Relaxed surfaces of Rb2Na4Ba6Sr3Te12 (R3)

Miller indices refer to the conventional cell with roughly a = 14.1 Å, c = 17.3 Å. A slab's termination, or an adsorbate's site, needn't be the most stable one. Unless it was free, the lattice is the bulk crystal's, which may come from another functional.

A (11-23) slab (18 Ba, 12 Na, 6 Rb, 9 Sr and 36 Te atoms), relaxed in r2SCAN+rVV10 with the first 27 atoms held:
81
Lattice="10.0694 0 0 -0.1254 22.4031 0 0 0 28.9957" pbc="T T F"
Na 6.831 10.376 12.521
Te 9.93 11.39 12.475
Na 0.43 7.807 12.577
Ba 1.512 14.623 12.775
Na 5.574 17.108 13.35
Te 4.754 13.499 13.448
Ba 8.524 4.386 13.905
Rb 9.004 18.351 14.023
Te 5.86 20.288 14.033
Te 2.275 0.329 14.057
Te 3.599 8.966 14.1
Te 2.397 17.505 14.306
Na 9.022 22.05 14.303
Sr 7.937 13.586 14.417
Ba 5.565 1.136 14.844
Te 5.115 4.631 14.764
Sr 6.548 7.715 15.341
Ba 0.551 10.3 15.596
Te 9.676 7.026 15.721
Te 0.864 13.723 16.12
Sr 3.001 20.102 16.12
Te 7.341 10.794 16.328
Rb 3.942 11.659 16.322
Te 8.422 2.129 16.42
Ba 2.858 6.554 16.521
Ba 3.956 15.38 16.47
Te 7.23 16.208 16.452
Na 1.907 0.655 7.391
Te 9.779 2.672 7.873
Ba 2.038 5.203 8.418
Na 6.311 1.916 8.567
Te 5.274 4.852 8.841
Na 5.357 8.437 9.044
Rb 9.191 9.606 9.351
Ba 8.741 17.494 9.426
Te 3.944 0.02 9.477
Te 1.919 13.896 9.509
Te 2.345 8.328 9.644
Te 6.132 11.385 9.643
Sr 8.225 4.588 10.046
Te 5.482 18.112 9.999
Na 9.006 13.095 10.185
Ba 5.145 14.608 10.217
Te 9.727 20.293 10.821
Sr 6.571 21.072 10.944
Ba 0.761 1.187 10.955
Sr 3.066 11.125 11.249
Te 1.115 4.628 11.657
Te 7.558 1.768 11.813
Rb 4.163 2.711 11.751
Te 7.482 7.286 11.836
Ba 2.951 19.874 11.845
Ba 4.162 6.451 11.95
Te 8.274 15.532 11.915
Te 9.797 20.399 16.892
Na 0.314 16.626 17.228
Na 6.752 19.485 17.194
Ba 1.453 1.137 17.352
Na 5.742 3.572 17.781
Te 4.738 0.054 17.981
Ba 8.023 13.403 18.421
Te 6.259 7.027 18.459
Te 2.317 9.474 18.603
Te 3.314 17.916 18.586
Na 9.25 8.843 18.697
Rb 9.169 4.842 18.883
Te 2.614 4.155 18.993
Sr 7.893 0.254 19.254
Te 4.749 13.621 19.401
Ba 5.656 10.236 19.485
Sr 6.321 16.684 19.703
Ba 1.44 12.769 19.855
Ba 0.213 19.098 19.968
Te 9.545 15.749 20.23
Te 7.06 19.705 20.443
Te 0.848 0.036 20.67
Sr 4.834 5.582 20.726
Te 8.674 11.013 20.72
Ba 3.722 1.621 20.808
Te 6.721 3.072 20.89
Rb 3.807 20.238 21.06

A (11-20) slab (24 Ba, 16 Na, 8 Rb, 12 Sr and 48 Te atoms), relaxed in r2SCAN+rVV10 with the first 42 atoms held:
108
Lattice="14.3287 0 0 -0.3524 20.1357 0 0 0 30.0514" pbc="T T F"
Na 2.416 9.316 12.42
Na 2.24 19.384 12.42
Ba 9.59 4.25 12.483
Ba 9.414 14.318 12.483
Sr 13.189 6.78 12.658
Sr 13.013 16.848 12.658
Ba 5.89 1.74 12.948
Ba 5.713 11.808 12.948
Te 2.522 2.445 13.145
Te 2.345 12.513 13.145
Te 9.78 7.528 13.274
Te 9.604 17.596 13.274
Na 10.707 0.617 13.628
Na 10.531 10.685 13.628
Ba 3.468 5.752 13.658
Ba 3.292 15.819 13.658
Te 5.228 8.64 14.095
Te 5.052 18.708 14.095
Te 12.465 3.818 14.24
Te 12.289 13.886 14.24
Ba 0.033 0.803 15.026
Ba -0.143 10.871 15.026
Na 7.158 5.826 15.118
Na 6.982 15.894 15.118
Te 8.246 2.667 15.189
Te 8.07 12.735 15.189
Te 0.766 7.606 15.259
Te 0.59 17.674 15.259
Rb 1.095 4.212 16.081
Na 11.363 7.031 16.081
Rb 8.133 9.273 16.081
Rb 0.919 14.28 16.081
Na 11.187 17.099 16.081
Rb 7.956 19.341 16.081
Te 4.517 5.321 16.996
Ba 3.565 8.713 17.039
Te 4.341 15.388 16.996
Ba 3.389 18.781 17.039
Te 11.765 0.067 17.056
Sr 10.785 3.316 17.069
Te 11.589 10.134 17.056
Sr 10.608 13.384 17.069
Te 1.175 2.639 8.021
Te 0.898 12.72 8.042
Ba 7.029 0.457 8.105
Na -0.002 5.32 8.315
Te 7.772 7.724 8.318
Na -0.221 15.383 8.34
Te 7.521 17.531 8.34
Rb 8.611 4.483 8.591
Rb 8.218 13.889 8.611
Rb 1.213 9.38 8.831
Rb 0.885 19.438 8.825
Na 4.796 7.294 9.083
Na 4.354 17.069 9.472
Te 11.756 5.411 9.939
Ba 10.564 8.689 9.896
Te 11.509 15.429 9.912
Sr 3.302 13.196 10.044
Ba 10.436 18.598 9.98
Te 4.544 0.068 10.071
Sr 3.447 3.373 10.105
Te 4.465 10.188 10.113
Te 1.741 6.234 10.746
Te 8.815 1.176 10.813
Te 1.542 16.338 10.758
Ba 13.964 3.05 11.101
Te 8.744 11.286 11.134
Ba 13.758 13.065 11.108
Sr 7.033 8.348 11.394
Te 6.109 4.92 11.455
Te 5.899 15.022 11.479
Sr 6.872 18.205 11.549
Te 13.306 9.845 11.799
Te 13.043 19.939 11.77
Te 8.791 6.217 18.009
Te 8.617 16.156 17.971
Te 1.639 1.195 18.216
Te 1.456 11.31 18.219
Ba 6.64 13.132 18.215
Ba 6.874 2.962 18.452
Sr 14.09 8.107 18.746
Sr 13.959 18.231 18.724
Te 13.271 4.927 18.759
Te 13.109 14.942 18.792
Te 6.144 19.776 18.986
Na 9.652 9.26 19.323
Te 6.371 9.776 19.274
Ba 2.399 4.391 19.598
Ba 2.211 14.509 19.62
Na 9.34 19.664 19.589
Sr 5.634 16.764 19.748
Sr 5.762 6.57 19.763
Ba 12.971 1.606 19.994
Ba 12.802 11.622 19.983
Te 9.793 2.522 20.174
Te 2.645 7.677 20.249
Te 9.576 12.6 20.247
Te 2.513 17.72 20.271
Na 3.542 10.605 20.398
Na 4.059 0.65 20.561
Ba 10.659 5.659 20.736
Ba 10.534 15.861 20.695
Te 11.941 18.742 21.239
Te 5.161 3.74 21.258
Te 11.994 8.688 21.289
Te 5.056 13.683 21.305
Ba 7.236 11.349 22.049

A (11-20) slab (36 Ba, 24 Na, 12 Rb, 18 Sr and 72 Te atoms), relaxed in r2SCAN+rVV10 with the first 66 atoms held:
162
Lattice="14.3287 0 0 -0.3524 20.1357 0 0 0 37.127" pbc="T T F"
Te 5.228 8.64 14.095
Te 5.052 18.708 14.095
Te 12.465 3.818 14.24
Te 12.289 13.886 14.24
Ba 0.033 0.803 15.026
Ba -0.143 10.871 15.026
Na 7.158 5.826 15.118
Na 6.982 15.894 15.118
Te 8.246 2.667 15.189
Te 8.07 12.735 15.189
Te 0.766 7.606 15.259
Te 0.59 17.674 15.259
Rb 1.095 4.212 16.081
Na 11.363 7.031 16.081
Rb 8.133 9.273 16.081
Rb 0.919 14.28 16.081
Na 11.187 17.099 16.081
Rb 7.956 19.341 16.081
Te 4.517 5.321 16.996
Ba 3.565 8.713 17.039
Te 4.341 15.388 16.996
Ba 3.389 18.781 17.039
Te 11.765 0.067 17.056
Sr 10.785 3.316 17.069
Te 11.589 10.134 17.056
Sr 10.608 13.384 17.069
Te 8.817 6.141 17.913
Te 8.641 16.208 17.913
Te 1.618 1.143 18.102
Te 1.442 11.211 18.102
Ba 6.836 3.103 18.256
Ba 6.66 13.171 18.256
Sr 14.165 8.187 18.516
Sr 13.989 18.254 18.516
Te 13.276 4.987 18.744
Te 13.1 15.055 18.744
Te 6.109 9.909 18.959
Te 5.933 19.977 18.959
Na 9.58 9.316 19.496
Na 9.404 19.384 19.496
Ba 2.426 4.25 19.559
Ba 2.25 14.318 19.559
Sr 6.025 6.78 19.733
Sr 5.849 16.848 19.733
Ba 13.054 1.74 20.023
Ba 12.878 11.808 20.023
Te 9.686 2.445 20.221
Te 9.51 12.513 20.221
Te 2.615 7.528 20.35
Te 2.439 17.596 20.35
Na 3.543 0.617 20.704
Ba 10.632 5.752 20.734
Na 3.367 10.685 20.704
Ba 10.456 15.819 20.734
Te 12.392 8.64 21.171
Te 12.216 18.708 21.171
Te 5.301 3.818 21.315
Te 5.124 13.886 21.315
Ba 7.197 0.803 22.101
Ba 7.021 10.871 22.101
Na -0.006 5.826 22.194
Na -0.183 15.894 22.194
Te 1.082 2.667 22.265
Te 7.93 7.606 22.335
Te 0.906 12.735 22.265
Te 7.754 17.674 22.335
Te 1.173 2.612 8.014
Te 0.893 12.702 8.032
Ba 7.034 0.462 8.11
Na 0.019 5.297 8.295
Te 7.787 7.717 8.326
Na -0.222 15.365 8.315
Te 7.545 17.544 8.35
Rb 8.645 4.476 8.487
Rb 8.222 13.894 8.569
Rb 1.226 9.361 8.777
Rb 0.909 19.409 8.796
Na 4.808 7.281 9.102
Na 4.391 17.073 9.462
Te 11.774 5.399 9.903
Ba 10.589 8.678 9.888
Te 11.514 15.422 9.891
Ba 10.458 18.598 10.004
Te 4.554 0.058 10.084
Sr 3.434 3.333 10.107
Te 4.489 10.203 10.074
Sr 3.276 13.204 10.053
Te 1.773 6.224 10.697
Te 1.563 16.317 10.715
Te 8.837 1.198 10.799
Ba 13.961 3.018 11.101
Te 8.765 11.283 11.09
Ba 13.737 13.034 11.097
Te 6.117 4.925 11.388
Sr 7.058 8.353 11.403
Te 5.912 15.019 11.44
Sr 6.894 18.215 11.566
Te 13.342 9.814 11.749
Te 13.096 19.899 11.755
Na 2.471 9.392 12.319
Ba 9.571 4.317 12.383
Ba 9.398 14.316 12.43
Na 2.179 19.373 12.428
Sr 13.239 6.758 12.619
Sr 13.082 16.778 12.625
Ba 5.913 1.777 12.915
Ba 5.738 11.808 12.9
Te 2.511 2.436 13.17
Te 2.305 12.549 13.185
Te 9.813 7.534 13.308
Te 9.638 17.652 13.305
Na 10.72 0.665 13.583
Ba 3.516 5.79 13.592
Na 10.558 10.648 13.556
Ba 3.311 15.805 13.614
Rb 0.936 9.261 23.143
Rb 0.813 19.328 23.138
Rb 8.257 4.198 23.187
Na 4.101 7.064 23.168
Rb 8.076 14.286 23.17
Na 3.936 17.215 23.159
Te 11.671 5.251 24.033
Te 4.591 0.048 24.092
Ba 10.714 8.683 24.125
Te 4.393 10.164 24.08
Sr 3.449 13.441 24.104
Te 11.464 15.316 24.079
Sr 3.602 3.319 24.15
Ba 10.578 18.855 24.155
Te 1.435 16.147 25.046
Te 1.616 6.216 25.077
Te 8.797 1.193 25.325
Te 8.609 11.285 25.298
Ba 13.792 13.109 25.291
Ba 14.029 2.929 25.507
Sr 6.916 8.091 25.809
Sr 6.799 18.209 25.773
Te 6.097 4.914 25.853
Te 5.943 14.925 25.886
Te 13.328 19.751 26.081
Te 13.523 9.751 26.329
Na 2.478 9.256 26.365
Na 2.178 19.646 26.649
Ba 9.561 4.367 26.691
Ba 9.368 14.488 26.72
Sr 12.92 6.54 26.803
Sr 12.784 16.731 26.802
Ba 5.613 11.611 27.023
Ba 5.789 1.582 27.054
Te 2.614 2.51 27.244
Te 9.805 7.656 27.316
Te 2.396 12.59 27.291
Te 9.679 17.711 27.345
Na 10.703 10.593 27.474
Na 11.247 0.635 27.679
Ba 3.476 5.645 27.817
Ba 3.353 15.844 27.772
Te 12.34 3.732 28.329
Te 4.806 8.681 28.339
Te 4.773 18.72 28.292
Te 12.219 13.643 28.387
Ba 0.083 11.312 29.108

A (11-23) slab (30 Ba, 20 Na, 10 Rb, 15 Sr and 60 Te atoms), relaxed in r2SCAN+rVV10 with the first 54 atoms held:
135
Lattice="10.0694 0 0 -0.1254 22.4031 0 0 0 38.0453" pbc="T T F"
Ba 5.565 1.136 14.844
Te 5.115 4.631 14.764
Sr 6.548 7.715 15.341
Ba 0.551 10.3 15.596
Te 9.676 7.026 15.721
Te 0.864 13.723 16.12
Sr 3.001 20.102 16.12
Te 7.341 10.794 16.328
Rb 3.942 11.659 16.322
Te 8.422 2.129 16.42
Ba 2.858 6.554 16.521
Ba 3.956 15.38 16.47
Te 7.23 16.208 16.452
Na 6.706 19.371 17.046
Te 9.805 20.384 17
Na 0.305 16.801 17.102
Ba 1.512 1.214 17.299
Na 5.574 3.7 17.875
Te 4.754 0.091 17.973
Ba 8.398 13.381 18.429
Rb 9.004 4.942 18.547
Te 5.86 6.879 18.558
Te 2.15 9.323 18.582
Te 3.474 17.961 18.625
Te 2.397 4.097 18.831
Na 9.022 8.641 18.828
Sr 7.937 0.177 18.941
Te 4.99 13.626 19.289
Ba 5.439 10.13 19.369
Sr 6.423 16.71 19.866
Ba 0.426 19.295 20.121
Te 9.55 16.02 20.245
Te 0.864 0.315 20.644
Sr 3.001 6.693 20.645
Rb 3.816 20.653 20.846
Te 8.297 11.123 20.945
Te 7.216 19.789 20.853
Ba 3.956 1.971 20.995
Te 7.23 2.8 20.976
Ba 2.732 15.549 21.046
Te 9.805 6.976 21.524
Na 0.305 3.393 21.627
Na 6.706 5.962 21.57
Ba 1.386 10.209 21.824
Na 5.449 12.694 22.399
Te 4.628 9.086 22.498
Ba 8.273 22.376 22.954
Te 3.474 4.552 23.15
Rb 8.879 13.937 23.072
Te 5.735 15.874 23.083
Te 2.025 18.318 23.107
Te 2.272 13.091 23.356
Na 8.896 17.636 23.352
Sr 7.812 9.172 23.466
Na 1.287 22.183 7.857
Te 9.755 2.533 7.953
Na 6.353 1.975 8.334
Ba 2.057 5.041 8.41
Te 5.337 4.928 8.819
Na 5.156 8.496 8.82
Te 4.076 0.071 9.415
Rb 9.02 9.493 9.36
Ba 9.157 17.167 9.396
Te 1.583 14.535 9.468
Te 2.238 8.272 9.603
Te 5.975 11.421 9.609
Te 5.73 18.107 9.912
Sr 8.258 4.528 10.101
Ba 4.981 14.743 10.18
Te -0.097 20.319 10.243
Na 8.861 13.095 10.259
Sr 6.78 21.071 10.772
Ba 0.82 1.215 11.016
Sr 3.018 11.039 11.299
Ba 3.127 19.872 11.616
Rb 4.274 2.694 11.703
Te 1.185 4.614 11.693
Te 7.645 1.736 11.916
Ba 4.222 6.446 11.894
Te 7.532 7.253 11.917
Te 8.139 15.523 12.017
Te 9.909 11.29 12.449
Na 0.525 7.811 12.506
Na 6.737 10.378 12.468
Ba 1.356 14.61 12.853
Te 4.587 13.442 13.339
Na 5.705 17.202 13.272
Rb 9.163 18.49 13.852
Te 2.269 0.174 13.964
Ba 8.599 4.389 13.968
Te 3.606 8.998 13.995
Te 6.041 20.324 13.957
Te 2.544 17.566 14.121
Sr 7.778 13.538 14.45
Na 9.024 22.171 14.488
Te 4.947 0.252 23.863
Ba 5.304 19.107 23.973
Sr 6.515 3.302 24.303
Ba 0.467 5.86 24.668
Te 9.659 2.542 24.85
Te 7.187 6.369 25.218
Rb 3.855 7.253 25.321
Te 0.676 9.238 25.35
Sr 2.845 15.625 25.264
Te 6.99 11.858 25.396
Ba 3.722 10.988 25.556
Te 8.136 20.19 25.621
Ba 2.858 2.325 25.853
Te 9.673 16.001 25.966
Na 6.655 15.145 26.191
Na 0.075 12.24 26.286
Ba 1.193 19.161 26.413
Na 5.481 21.611 26.864
Te 4.447 18.032 27.091
Ba 7.831 8.999 27.422
Te 6.151 2.644 27.506
Na 9.11 4.4 27.729
Te 2.18 5.175 27.717
Te 3.076 13.453 27.722
Rb 9.064 0.437 28.015
Te 2.389 22.199 28.156
Te 4.592 9.216 28.434
Sr 7.616 18.277 28.364
Ba 5.518 5.848 28.501
Sr 6.131 12.298 28.705
Ba 1.273 8.435 28.931
Ba 0.023 14.708 29.061
Te 9.302 11.356 29.263
Te 6.871 15.304 29.474
Te 8.527 6.612 29.705
Te 0.579 18.047 29.75
Sr 4.79 1.193 29.844
Ba 3.459 19.626 29.915
Te 6.477 21.063 30.017
Rb 3.627 15.827 30.143
